Relaxed structures: Pt(111) on Al2O3(0001) (corundum structure)

The metal film is strained to fit the substrate, and the learned potential PET-MAD placed it. DFT then relaxed the substrate's upper half and the film's two nearest planes, with the rest of the film rigid.

The strained film alone (52 Pt atoms), relaxed in r2SCAN+rVV10:
52
Lattice="9.5042 0 0 -4.7521 8.2309 0 0 0 27.9221" pbc="T T F"
Pt 7.625 0.218 14.904
Pt 0.681 0.853 14.896
Pt 3.239 1.485 14.898
Pt 5.797 2.117 14.895
Pt -1.149 2.75 14.896
Pt 1.409 3.385 14.898
Pt 3.97 4.017 14.897
Pt 6.528 4.651 14.9
Pt -0.418 5.283 14.899
Pt 2.142 5.916 14.895
Pt 4.701 6.55 14.896
Pt -2.245 7.183 14.898
Pt 0.314 7.815 14.899
Pt 0.676 0.85 17.546
Pt 3.235 1.484 17.549
Pt 5.794 2.117 17.545
Pt -1.151 2.75 17.547
Pt 1.407 3.383 17.549
Pt 3.966 4.017 17.548
Pt -0.421 5.283 17.55
Pt 2.138 5.916 17.546
Pt 4.697 6.549 17.547
Pt -2.249 7.182 17.548
Pt 0.31 7.816 17.55
Pt 7.621 0.218 17.555
Pt 6.525 4.649 17.55
Pt 7.625 0.218 20.131
Pt 0.679 0.851 20.131
Pt 3.238 1.484 20.131
Pt 5.797 2.118 20.131
Pt -1.148 2.751 20.131
Pt 1.41 3.384 20.131
Pt 3.969 4.017 20.131
Pt 6.528 4.65 20.131
Pt -0.417 5.283 20.131
Pt 2.141 5.916 20.131
Pt 4.7 6.55 20.131
Pt -2.245 7.183 20.131
Pt 0.314 7.816 20.131
Pt 2.141 0.429 22.398
Pt 4.7 1.062 22.398
Pt 7.259 1.695 22.398
Pt 0.314 2.329 22.398
Pt 2.873 2.962 22.398
Pt 5.431 3.595 22.398
Pt -1.514 4.228 22.398
Pt 1.045 4.861 22.398
Pt 3.604 5.494 22.398
Pt -3.342 6.127 22.398
Pt -0.783 6.761 22.398
Pt 1.776 7.394 22.398
Pt 4.335 8.027 22.398

The substrate's slab alone (32 Al and 48 O atoms), relaxed in r2SCAN+rVV10:
80
Lattice="9.5042 0 0 -4.7521 8.2309 0 0 0 27.9221" pbc="T T F"
Al -0.002 2.741 5.5
Al 4.75 2.741 5.5
Al -2.378 6.857 5.5
Al 2.374 6.857 5.5
O 1.569 0.101 5.658
O 6.321 0.101 5.658
O 3.876 1.307 5.658
O 8.628 1.307 5.658
O 1.678 2.702 5.659
O 6.43 2.702 5.659
O -0.807 4.216 5.658
O 3.945 4.216 5.658
O 1.5 5.422 5.658
O 6.252 5.422 5.658
O -0.698 6.817 5.659
O 4.054 6.817 5.659
Al 2.375 4.114 6.536
Al 7.127 4.114 6.536
Al -0.002 8.229 6.536
Al 4.75 8.229 6.536
Al 2.375 1.37 6.803
Al 7.127 1.37 6.803
Al -0.001 5.486 6.803
Al 4.751 5.486 6.803
O 0.735 1.281 7.804
O 5.487 1.281 7.804
O -1.635 2.836 7.804
O 3.117 2.836 7.804
O 0.897 4.111 7.804
O 5.649 4.111 7.804
O -1.641 5.396 7.804
O 3.111 5.396 7.804
O -4.011 6.952 7.804
O 0.742 6.952 7.804
O -1.479 8.226 7.804
O 3.273 8.226 7.804
Al 0 2.744 8.661
Al 4.752 2.744 8.661
Al -2.376 6.859 8.661
Al 2.376 6.859 8.661
Al 0 -0.001 9.115
Al 4.752 -0.001 9.115
Al -2.376 4.115 9.115
Al 2.376 4.115 9.115
O -0.735 1.46 9.988
O 4.017 1.46 9.988
O 1.478 2.749 9.988
O 6.23 2.749 9.988
O -0.745 4.021 9.988
O 4.007 4.021 9.988
O -3.111 5.575 9.988
O 1.641 5.575 9.988
O -0.898 6.864 9.988
O 3.854 6.864 9.988
O -3.121 8.136 9.988
O 1.631 8.136 9.988
Al 2.375 1.371 10.989
Al 7.127 1.371 10.989
Al -0.001 5.486 10.989
Al 4.751 5.486 10.989
Al -0.001 2.743 11.26
Al 4.751 2.743 11.26
Al -2.377 6.858 11.26
Al 2.375 6.858 11.26
O 3.071 0.039 12.133
O 7.823 0.039 12.133
O 0.874 1.434 12.133
O 5.626 1.434 12.133
O 3.18 2.639 12.133
O 7.932 2.639 12.133
O 0.695 4.155 12.133
O 5.447 4.155 12.133
O -1.502 5.549 12.133
O 3.25 5.549 12.133
O 0.804 6.754 12.133
O 5.556 6.754 12.133
Al 2.375 4.114 12.28
Al 7.127 4.114 12.28
Al -0.001 8.23 12.281
Al 4.751 8.23 12.281

The strained film alone (52 Pt atoms), relaxed in r2SCAN+rVV10:
52
Lattice="9.5042 0 0 -4.7521 8.2309 0 0 0 27.9221" pbc="T T F"
Pt 5.969 0.49 14.305
Pt 8.528 1.124 14.305
Pt 1.583 1.757 14.305
Pt 4.141 2.39 14.305
Pt 6.7 3.023 14.305
Pt -0.245 3.656 14.305
Pt 2.314 4.289 14.305
Pt 4.873 4.922 14.305
Pt -2.073 5.556 14.305
Pt 0.486 6.189 14.305
Pt 3.045 6.822 14.305
Pt -3.901 7.455 14.305
Pt -1.342 8.088 14.305
Pt 7.438 0.073 16.724
Pt 0.493 0.706 16.724
Pt 3.052 1.339 16.724
Pt 5.611 1.972 16.724
Pt -1.335 2.605 16.724
Pt 1.224 3.238 16.724
Pt 3.783 3.871 16.724
Pt 6.342 4.505 16.724
Pt -0.604 5.138 16.724
Pt 1.955 5.771 16.724
Pt 4.514 6.404 16.724
Pt -2.431 7.037 16.724
Pt 0.127 7.67 16.724
Pt 1.962 0.289 19.131
Pt 4.521 0.922 19.131
Pt 7.08 1.555 19.131
Pt 0.135 2.188 19.131
Pt 2.693 2.821 19.131
Pt 5.252 3.454 19.131
Pt -1.693 4.088 19.131
Pt 0.866 4.721 19.131
Pt 3.425 5.354 19.131
Pt 5.983 5.987 19.131
Pt -0.962 6.62 19.131
Pt 1.597 7.253 19.131
Pt 4.156 7.886 19.131
Pt 5.983 0.5 21.397
Pt 8.542 1.133 21.397
Pt 1.597 1.766 21.397
Pt 4.156 2.399 21.397
Pt 6.714 3.032 21.397
Pt -0.231 3.665 21.397
Pt 2.328 4.299 21.397
Pt 4.887 4.932 21.397
Pt -2.059 5.565 21.397
Pt 0.5 6.198 21.397
Pt 3.059 6.831 21.397
Pt -3.887 7.464 21.397
Pt -1.328 8.098 21.397
